Sr2BiSbO2Te3 (Cm)

Sr2BiSbO2Te3 was derived from Sr2Bi2O2Te3 (C2/m; itself a constructed crystal) by replacing 50% of the Bi by Sb in an ordered pattern.

How was it computed?
The geometry is from HSE06 (VASP, 520 eV cutoff) under symmetry constraints. Values from r2SCAN (VASP) and the machine-learned potential MACE-MPA-0+D3(BJ) follow a separate relaxation.

Computing times, on virtual CPUs of a shared AMD EPYC server
Method | k-points | One run
HSE06 (VASP) | 3×3×3 | 7.6 min on 16 CPUs
r2SCAN (VASP) | 6×6×6 | 3.3 min on 8 CPUs
LAK (VASP) | 6×6×6 | 14 min on 2 CPUs
TASK (VASP) | 6×6×6 | 8.3 min on 2 CPUs
ωB97X (VASP) | 3×3×3 | 5.7 min on 16 CPUs
MACE-MPA-0+D3(BJ) | n/a | under 1 s on 1 CPU
One run is the wall time to compute the 9-atom cell from scratch, at fixed geometry with those k-points, plus any analysis of its bands, orbitals and charges, which differs between methods. Semilocal runs correct the energies, forces and stresses of HSE06 (VASP) for a coarse k-mesh, and a single run's time leaves them out.

Spin-orbit coupling is left out of the properties listed below, though the crystal holds Bi, Sb and Te. The HSE06 k-mesh is coarse, which can put its gap about 0.1 eV off.

Where are the atoms?
The crystal is monoclinic (Cm). Its primitive cell in POSCAR format:
Sr2BiSbO2Te3
1.0
0 -4.2531 0
-7.1717 2.1266 0.0474
-2.0844 2.1266 -8.255
O Sr Te Sb Bi
2 2 3 1 1
Direct
0.6893 0.0266 0.352
0.3134 0.9827 0.6441
0.8827 0.1696 0.5958
0.1231 0.8351 0.4111
0.0018 0.9998 0.0037
0.6277 0.544 0.7114
0.3619 0.4505 0.2733
0.6888 0.229 0.1486
0.3113 0.7627 0.8599

What does the calculation predict?
Method | Band gap (eV) | Formation energy (eV/atom) | Volume per atom (Å³) | Bulk modulus (GPa)
HSE06 | 1.05 | −1.437 | 28.02 | n/a
r2SCAN | 0.82 | −1.535 | 28.16 | n/a
MACE-MPA-0+D3(BJ) | n/a | −1.482 | 26.79 | 38

In HSE06 the gap is indirect. ωB97X typically makes a semiconductor's gap 4.2 eV too wide. The hybrid ωB97X in the program VASP disagrees on the band gap, giving 5.27 eV. PBEsol in the program VASP disagrees on the band gap, giving 0.52 eV.

What is known of its stability?
At 0 K, MACE-MPA-0+D3(BJ) finds no imaginary vibration in a supercell of 18 atoms.